Relaxed structures: Fm-3m ThO2(111) on F-43m AlP(111)B

4 cells of ThO2(111) on 4 of AlP(111)B, with [1-10] along [10-1]; the film is strained by −2.2% and −2.2% in the plane and +2.6% along its normal. The learned potential PET-MAD placed the film on the substrate, for up to three pairs of terminations. DFT then relaxed up to 6 Å on each side of the interface, with the rest of the substrate held and the rest of the film rigid, and the same atoms of each slab alone.

The interface (28 Al, 48 O, 28 P and 24 Th atoms), relaxed in r2SCAN+rVV10:
128
Lattice="7.7267 0 0 -3.8633 6.6915 0 0 0 53.76" pbc="T T F"
P 0.001 0.213 7.02
Al 3.864 2.393 6.955
P -1.747 3.24 7.018
P 1.749 3.242 7.02
Al -2.07 5.498 6.956
Al 2.07 5.498 6.954
P 3.864 0.002 7.075
Al 0.004 0.006 9.395
Al -1.924 3.343 9.395
Al 1.93 3.344 9.396
Al 3.868 0 9.503
P 1.926 1.122 10.235
P 5.808 1.121 10.234
P 0.003 4.45 10.235
P 3.867 4.461 10.233
Al 1.932 1.115 12.595
Al 5.795 1.115 12.595
Al 0 4.461 12.595
Al 3.863 4.461 12.595
P 0 2.231 13.384
P 3.863 2.231 13.384
P -1.932 5.576 13.384
P 1.932 5.576 13.384
Al 0 2.231 15.749
Al 3.863 2.231 15.749
Al -1.932 5.576 15.749
Al 1.932 5.576 15.749
P 0 0 16.538
P 3.863 0 16.538
P -1.932 3.346 16.538
P 1.932 3.346 16.538
Al 0 0 18.904
Al 3.863 0 18.904
Al -1.932 3.346 18.904
Al 1.932 3.346 18.904
P 1.932 1.115 19.692
P 5.795 1.115 19.692
P 0 4.461 19.692
P 3.863 4.461 19.692
Al 1.929 1.102 22.06
Al 5.793 1.115 22.06
Al -0.014 4.468 22.061
Al 3.873 4.468 22.06
P 0.004 2.234 22.813
P 3.854 2.234 22.813
P 1.929 5.569 22.813
P -1.934 5.577 22.957
Al 0.1 2.291 25.162
Al 3.754 2.292 25.161
Al 1.927 5.455 25.161
Al -1.937 5.577 25.359
P 3.912 0.031 26.053
P 7.668 0.031 26.055
P 5.79 3.284 26.054
P 1.927 3.346 26.176
Al 5.789 1.116 26.927
O 5.787 1.116 28.649
O 1.923 1.094 28.88
O -0.028 4.472 28.88
O 3.873 4.472 28.881
Th 1.923 3.346 29.519
Th -1.94 3.401 29.616
Th -3.825 6.665 29.617
Th -0.056 6.665 29.616
O -0.059 2.202 30.424
O 3.905 2.202 30.424
O 1.922 5.635 30.424
O -1.94 5.577 30.482
O 1.922 3.346 31.973
O -1.941 3.362 32.033
O -3.859 6.684 32.033
O -0.023 6.684 32.034
Th -0.008 2.232 32.855
Th 3.852 2.232 32.855
Th -1.941 5.577 32.901
Th 1.922 5.575 32.855
O 1.922 1.128 33.711
O 5.785 1.116 33.694
O 0.001 4.455 33.711
O 3.843 4.456 33.711
O -0.01 2.231 35.328
O 3.853 2.231 35.328
O -1.942 5.577 35.328
O 1.921 5.577 35.328
Th 1.922 1.116 36.172
Th 5.785 1.116 36.172
Th -0.01 4.462 36.172
Th 3.853 4.462 36.172
O 3.853 0.001 37.015
O 7.716 0.001 37.015
O 1.921 3.347 37.015
O 5.785 3.347 37.015
O 1.921 1.116 38.639
O 5.785 1.116 38.639
O -0.01 4.462 38.639
O 3.853 4.462 38.639
Th 3.853 0.001 39.483
Th 7.716 0.001 39.483
Th 1.922 3.346 39.483
Th 5.785 3.346 39.483
O -0.01 2.231 40.326
O 3.853 2.231 40.326
O -1.942 5.577 40.326
O 1.921 5.577 40.326
O 3.853 0.001 41.95
O 7.716 0.001 41.95
O 1.921 3.346 41.95
O 5.785 3.346 41.95
Th -0.012 2.231 42.806
Th 3.852 2.231 42.806
Th -1.943 5.577 42.806
Th 1.92 5.577 42.806
O 1.922 1.116 43.657
O 5.785 1.116 43.657
O -0.01 4.462 43.657
O 3.853 4.462 43.657
O -0.01 2.234 45.177
O 3.853 2.234 45.177
O -1.942 5.579 45.177
O 1.922 5.579 45.177
Th 1.921 1.116 46.05
Th 5.784 1.116 46.05
Th -0.011 4.462 46.05
Th 3.853 4.462 46.05
O 3.85 0.001 46.841
O 7.713 0.001 46.841
O 1.918 3.347 46.841
O 5.782 3.347 46.841

The strained slab of Fm-3m ThO2(111) alone (48 O and 24 Th atoms), relaxed in r2SCAN+rVV10:
72
Lattice="7.7267 0 0 -3.8633 6.6915 0 0 0 32" pbc="T T F"
O 1.915 1.116 6.959
O 5.778 1.116 6.959
O -0.017 4.462 6.959
O 3.846 4.462 6.959
Th 3.846 0.001 7.768
Th 7.71 0.001 7.768
Th 1.915 3.346 7.768
Th 5.778 3.346 7.768
O -0.017 2.231 8.621
O 3.846 2.231 8.621
O -1.949 5.577 8.621
O 1.915 5.577 8.621
O 3.845 0 10.19
O 7.708 0 10.19
O 1.913 3.346 10.19
O 5.777 3.346 10.19
Th -0.018 2.231 11.04
Th 3.845 2.231 11.04
Th -1.95 5.576 11.04
Th 1.913 5.576 11.04
O 1.913 1.115 11.883
O 5.777 1.115 11.883
O -0.018 4.461 11.883
O 3.845 4.461 11.883
O -0.02 2.229 13.502
O 3.843 2.229 13.502
O -1.952 5.575 13.502
O 1.911 5.575 13.502
Th 1.911 1.114 14.346
Th 5.774 1.114 14.346
Th -0.021 4.46 14.346
Th 3.843 4.46 14.346
O 1.911 3.345 15.189
O 5.774 3.345 15.189
O -0.021 6.691 15.189
O 3.843 6.691 15.189
O 1.911 1.114 16.813
O 5.775 1.114 16.813
O -0.02 4.46 16.813
O 3.843 4.46 16.813
Th 1.911 3.345 17.657
Th 5.775 3.345 17.657
Th -0.021 6.69 17.657
Th 3.843 6.69 17.657
O -0.021 2.23 18.5
O 3.843 2.23 18.5
O -1.952 5.575 18.5
O 1.911 5.575 18.5
O 1.911 3.345 20.124
O 5.774 3.345 20.124
O -0.02 6.69 20.124
O 3.843 6.69 20.124
Th -0.022 2.229 20.98
Th 3.841 2.229 20.98
Th -1.954 5.575 20.98
Th 1.91 5.575 20.98
O 1.911 1.114 21.831
O 5.775 1.114 21.831
O -0.02 4.46 21.831
O 3.843 4.46 21.831
O -0.02 2.232 23.352
O 3.843 2.232 23.352
O -1.952 5.578 23.352
O 1.911 5.578 23.352
Th 1.911 1.115 24.224
Th 5.774 1.115 24.224
Th -0.021 4.46 24.224
Th 3.842 4.46 24.224
O 3.84 -0.001 25.015
O 7.703 -0.001 25.015
O 1.908 3.345 25.015
O 5.771 3.345 25.015

The interface (28 Al, 48 O, 28 P and 24 Th atoms), relaxed in r2SCAN+rVV10:
128
Lattice="7.7267 0 0 -3.8633 6.6915 0 0 0 56" pbc="T T F"
P 0.004 4.456 7.482
Al 1.579 3.549 9.177
Al -1.574 3.55 9.172
Al 0.003 6.277 9.172
Al 0.002 0.003 9.703
P 2 1.153 9.844
P 5.73 1.154 9.842
P 3.866 4.387 9.841
P 0.002 4.46 10.617
Al 1.956 1.13 12.339
Al 5.772 1.129 12.338
Al 3.864 4.434 12.337
Al 0.001 4.46 12.813
P 0 2.231 13.229
P 3.863 2.231 13.229
P -1.932 5.576 13.229
P 1.932 5.576 13.229
Al 0 2.231 15.595
Al 3.863 2.231 15.595
Al -1.932 5.576 15.595
Al 1.932 5.576 15.595
P 0 0 16.383
P 3.863 0 16.383
P -1.932 3.346 16.383
P 1.932 3.346 16.383
Al 0 0 18.749
Al 3.863 0 18.749
Al -1.932 3.346 18.749
Al 1.932 3.346 18.749
P 1.932 1.115 19.538
P 5.795 1.115 19.538
P 0 4.461 19.538
P 3.863 4.461 19.538
Al 1.932 1.115 21.903
Al 5.795 1.115 21.903
Al 0 4.461 21.903
Al 3.863 4.461 21.903
P 0 2.231 22.692
P 3.863 2.231 22.692
P -1.932 5.576 22.692
P 1.932 5.576 22.692
Al 0.003 2.274 25.038
Al 1.879 5.547 25.042
Al -1.894 5.558 25.038
Al 3.853 2.226 25.149
P 3.853 6.686 25.569
P -1.891 3.369 25.907
P 1.879 3.371 25.963
P -0.005 6.635 25.965
Al 3.841 6.68 27.837
Al 5.75 3.323 28.301
Al 3.864 0.139 28.395
Al 2.046 3.285 28.392
P 1.789 1.038 28.801
P 5.912 1.083 28.809
P 3.891 4.581 28.809
O -1.271 3.733 29.889
O 1.603 3.565 30.146
O 0.018 6.316 30.155
Th 3.827 2.216 31.126
Th -0.01 2.229 31.249
Th -1.944 5.579 31.25
O -0.001 0.005 31.268
Th 1.954 5.596 31.285
O 2.129 1.238 32.077
O 5.585 1.28 32.075
O 3.892 4.207 32.075
O -0.015 4.459 32.184
O -0.006 2.195 33.67
O -1.972 5.6 33.669
O 1.962 5.602 33.66
O 3.848 2.229 33.856
Th 1.932 1.123 34.564
Th 5.777 1.13 34.56
Th 3.86 4.448 34.56
Th -0.009 4.463 34.552
O 7.716 0.001 35.408
O -1.913 3.364 35.396
O 1.896 3.369 35.396
O -0.005 6.66 35.396
O 1.922 1.117 37.016
O 5.786 1.117 37.016
O -0.009 4.463 37.016
O 3.854 4.463 37.016
Th 3.854 0.002 37.861
Th 7.717 0.002 37.861
Th 1.922 3.348 37.861
Th 5.786 3.348 37.861
O -0.01 2.233 38.704
O 3.854 2.233 38.704
O -1.941 5.579 38.704
O 1.922 5.579 38.704
O 3.854 0.002 40.327
O 7.717 0.002 40.327
O 1.922 3.348 40.327
O 5.786 3.348 40.327
Th -0.009 2.233 41.172
Th 3.854 2.233 41.172
Th -1.941 5.578 41.172
Th 1.922 5.578 41.172
O 1.922 1.118 42.015
O 5.785 1.118 42.015
O -0.01 4.463 42.015
O 3.854 4.463 42.015
O -0.009 2.233 43.639
O 3.854 2.233 43.639
O -1.941 5.578 43.639
O 1.922 5.578 43.639
Th 1.921 1.117 44.495
Th 5.784 1.117 44.495
Th -0.011 4.463 44.495
Th 3.852 4.463 44.495
O 3.854 0.002 45.345
O 7.718 0.002 45.345
O 1.923 3.348 45.345
O 5.786 3.348 45.345
O 1.922 1.12 46.866
O 5.786 1.12 46.866
O -0.009 4.466 46.866
O 3.854 4.466 46.866
Th 3.853 0.003 47.739
Th 7.717 0.003 47.739
Th 1.922 3.348 47.739
Th 5.785 3.348 47.739
O -0.013 2.233 48.53
O 3.851 2.233 48.53
O -1.944 5.579 48.53
O 1.919 5.579 48.53
